Relaxed structures: Cmcm V2B3(010) on Pnma LaYO3(100)

6 cells of V2B3(010) on 1 of LaYO3(100), with [100] along [001]; the film is strained by −2.9% and −4.7% in the plane and +1.3% along its normal. The learned potential PET-MAD placed the film on the substrate, for up to three pairs of terminations. DFT then relaxed up to 6 Å on each side of the interface, with the rest of the substrate held and the rest of the film rigid, and the same atoms of each slab alone.

The interface (72 B, 12 La, 36 O, 48 V and 12 Y atoms), relaxed in r2SCAN+rVV10:
180
Lattice="5.8676 0 0 0 8.4871 0 0 0 50.4" pbc="T T F"
O 5.118 0.135 7.451
O 5.119 4.106 7.454
O 2.282 2.12 7.919
La 5.817 6.365 8.102
Y 3.102 0.098 8.312
Y 3.101 4.144 8.314
La 0.062 2.122 8.406
O 3.574 6.364 8.523
O 1.266 4.877 9.476
O 1.265 7.856 9.472
O 4.008 0.545 10.185
O 4.009 3.692 10.184
O 0.772 2.121 10.863
La 2.799 6.365 10.948
Y 0.029 0.01 11.267
Y 0.031 4.232 11.267
La 3.021 2.121 11.628
O 5.147 6.366 11.568
O 1.808 4.83 12.471
O 1.808 7.901 12.471
O 4.741 0.587 13.152
O 4.741 3.657 13.152
O 2.17 2.122 13.966
La 0.093 6.365 14.028
Y 2.934 0 14.33
Y 2.934 4.244 14.33
La 5.774 2.122 14.632
O 3.697 6.365 14.694
O 1.126 4.83 15.508
O 1.126 7.901 15.508
O 4.06 0.587 16.189
O 4.06 3.657 16.189
O 0.764 2.122 17.004
La 2.841 6.365 17.065
Y 0 0 17.367
Y 0 4.244 17.367
La 3.027 2.122 17.669
O 5.104 6.365 17.731
O 1.808 4.83 18.546
O 1.808 7.901 18.546
O 4.741 0.587 19.227
O 4.741 3.657 19.227
O 2.211 2.122 20.093
La 0.11 6.366 20.106
Y 2.942 4.251 20.395
Y 2.942 8.481 20.395
La 5.778 2.122 20.723
O 3.714 6.366 20.725
O 1.133 4.854 21.635
O 1.133 7.88 21.635
O 4.097 0.497 22.26
O 4.096 3.748 22.261
O 0.687 2.123 22.965
La 2.853 6.367 23.058
La 2.95 2.122 23.53
Y 0.006 4.251 23.553
Y 0.007 8.483 23.554
O 5.053 6.367 24.105
O 1.947 4.752 24.514
O 1.948 7.985 24.513
V 1.916 6.369 26.138
V 4.811 6.369 26.058
V 1.871 0.57 26.193
V 1.871 3.681 26.193
V 4.826 0.8 26.321
V 4.826 3.451 26.322
B 3.242 2.125 26.762
B 0.506 2.125 26.85
B 0.37 4.96 26.898
B 3.404 4.959 26.911
B 0.37 7.778 26.898
B 3.404 7.779 26.911
B 0.427 0.72 27.829
B 3.334 0.734 27.804
B 0.427 3.531 27.829
B 3.334 3.517 27.805
B 0.415 6.369 27.789
B 3.357 6.369 27.81
V 1.885 2.125 28.733
V 4.815 2.125 28.726
V 1.884 4.955 28.702
V 4.82 4.956 28.711
V 1.884 7.783 28.701
V 4.82 7.782 28.711
B 0.42 0.71 29.568
B 3.349 0.713 29.56
B 0.42 3.541 29.568
B 3.349 3.538 29.56
B 0.418 6.369 29.558
B 3.349 6.369 29.565
B 0.413 2.125 30.463
B 3.352 2.125 30.462
B 0.419 4.957 30.46
B 3.347 4.954 30.459
B 0.419 7.781 30.46
B 3.347 7.784 30.459
V 1.884 0.711 31.323
V 4.817 0.711 31.323
V 1.884 3.54 31.323
V 4.817 3.54 31.323
V 1.884 6.369 31.323
V 4.817 6.369 31.323
B 0.416 2.125 32.196
B 3.35 2.125 32.196
B 0.416 4.954 32.196
B 3.35 4.954 32.196
B 0.416 7.783 32.196
B 3.35 7.783 32.196
B 0.415 0.71 33.148
B 3.349 0.71 33.148
B 0.415 3.539 33.148
B 3.349 3.539 33.148
B 0.415 6.368 33.148
B 3.349 6.368 33.148
V 1.883 2.125 33.834
V 4.817 2.125 33.834
V 1.883 4.954 33.834
V 4.817 4.954 33.834
V 1.883 7.783 33.834
V 4.817 7.783 33.834
V 0.415 0.71 35.485
V 3.349 0.71 35.485
V 0.415 3.539 35.485
V 3.349 3.539 35.485
V 0.415 6.368 35.485
V 3.349 6.368 35.485
B 1.882 2.125 36.17
B 4.816 2.125 36.17
B 1.882 4.954 36.17
B 4.816 4.954 36.17
B 1.882 7.783 36.17
B 4.816 7.783 36.17
B 1.883 0.711 37.122
B 4.817 0.711 37.122
B 1.883 3.54 37.122
B 4.817 3.54 37.122
B 1.883 6.369 37.122
B 4.817 6.369 37.122
V 0.416 2.126 37.995
V 3.35 2.126 37.995
V 0.416 4.955 37.995
V 3.35 4.955 37.995
V 0.416 7.784 37.995
V 3.35 7.784 37.995
B 1.883 0.711 38.857
B 4.817 0.711 38.857
B 1.883 3.54 38.857
B 4.817 3.54 38.857
B 1.883 6.369 38.857
B 4.817 6.369 38.857
B 1.883 2.125 39.742
B 4.817 2.125 39.742
B 1.883 4.954 39.742
B 4.817 4.954 39.742
B 1.883 7.783 39.742
B 4.817 7.783 39.742
V 0.417 0.711 40.566
V 3.35 0.711 40.566
V 0.417 3.539 40.566
V 3.35 3.539 40.566
V 0.417 6.369 40.566
V 3.35 6.369 40.566
B 1.882 2.124 41.484
B 4.816 2.124 41.484
B 1.882 4.953 41.484
B 4.816 4.953 41.484
B 1.882 7.782 41.484
B 4.816 7.782 41.484
B 1.88 0.708 42.468
B 4.814 0.708 42.468
B 1.88 3.537 42.468
B 4.814 3.537 42.468
B 1.88 6.366 42.468
B 4.814 6.366 42.468
V 0.413 2.125 43.015
V 3.347 2.125 43.015
V 0.413 4.954 43.015
V 3.347 4.954 43.015
V 0.413 7.783 43.015
V 3.347 7.783 43.015

The strained slab of Cmcm V2B3(010) alone (72 B and 48 V atoms), relaxed in r2SCAN+rVV10:
120
Lattice="5.8676 0 0 0 8.4871 0 0 0 30.24" pbc="T T F"
V 1.863 0.713 6.72
V 4.796 0.713 6.72
V 1.863 3.542 6.72
V 4.796 3.542 6.72
V 1.863 6.371 6.72
V 4.796 6.371 6.72
B 0.396 2.127 7.298
B 3.33 2.127 7.298
B 0.396 4.957 7.298
B 3.33 4.957 7.298
B 0.396 7.785 7.298
B 3.33 7.785 7.298
B 0.396 0.713 8.266
B 3.33 0.713 8.266
B 0.396 3.542 8.266
B 3.33 3.542 8.266
B 0.396 6.371 8.266
B 3.33 6.371 8.266
V 1.863 2.127 9.171
V 4.797 2.127 9.171
V 1.863 4.956 9.171
V 4.797 4.957 9.171
V 1.863 7.785 9.171
V 4.797 7.785 9.171
B 0.396 0.713 10.021
B 3.33 0.713 10.021
B 0.396 3.542 10.021
B 3.33 3.542 10.021
B 0.396 6.371 10.021
B 3.33 6.371 10.021
B 0.396 2.127 10.916
B 3.33 2.127 10.916
B 0.396 4.956 10.916
B 3.33 4.956 10.916
B 0.396 7.785 10.916
B 3.33 7.785 10.916
V 1.863 0.713 11.781
V 4.797 0.713 11.781
V 1.863 3.542 11.781
V 4.797 3.542 11.781
V 1.863 6.371 11.781
V 4.797 6.371 11.781
B 0.396 2.127 12.654
B 3.33 2.127 12.654
B 0.396 4.956 12.654
B 3.33 4.956 12.654
B 0.396 7.785 12.654
B 3.33 7.785 12.654
B 0.395 0.712 13.606
B 3.329 0.712 13.606
B 0.395 3.541 13.606
B 3.329 3.541 13.606
B 0.395 6.37 13.606
B 3.329 6.37 13.606
V 1.863 2.127 14.292
V 4.796 2.127 14.292
V 1.863 4.956 14.292
V 4.796 4.956 14.292
V 1.863 7.785 14.292
V 4.796 7.785 14.292
V 0.395 0.712 15.943
V 3.329 0.712 15.943
V 0.395 3.541 15.943
V 3.329 3.541 15.943
V 0.395 6.37 15.943
V 3.329 6.37 15.943
B 1.861 2.127 16.628
B 4.795 2.127 16.628
B 1.861 4.956 16.628
B 4.795 4.956 16.628
B 1.861 7.785 16.628
B 4.795 7.785 16.628
B 1.863 0.713 17.581
B 4.796 0.713 17.581
B 1.863 3.542 17.581
B 4.796 3.542 17.581
B 1.863 6.371 17.581
B 4.796 6.371 17.581
V 0.396 2.128 18.454
V 3.329 2.128 18.454
V 0.396 4.957 18.454
V 3.329 4.957 18.454
V 0.396 7.786 18.454
V 3.329 7.786 18.454
B 1.863 0.713 19.315
B 4.796 0.713 19.315
B 1.863 3.542 19.315
B 4.796 3.542 19.315
B 1.863 6.371 19.315
B 4.796 6.371 19.315
B 1.863 2.127 20.2
B 4.796 2.127 20.2
B 1.863 4.956 20.2
B 4.796 4.956 20.2
B 1.863 7.785 20.2
B 4.796 7.785 20.2
V 0.396 0.713 21.024
V 3.33 0.713 21.024
V 0.396 3.542 21.024
V 3.33 3.542 21.024
V 0.396 6.37 21.024
V 3.33 6.37 21.024
B 1.862 2.126 21.943
B 4.796 2.126 21.943
B 1.862 4.955 21.943
B 4.796 4.955 21.943
B 1.862 7.784 21.943
B 4.796 7.784 21.943
B 1.86 0.71 22.926
B 4.793 0.71 22.926
B 1.86 3.539 22.926
B 4.793 3.539 22.926
B 1.86 6.368 22.926
B 4.793 6.368 22.926
V 0.393 2.127 23.474
V 3.326 2.127 23.474
V 0.393 4.956 23.474
V 3.326 4.956 23.474
V 0.393 7.785 23.474
V 3.326 7.785 23.474
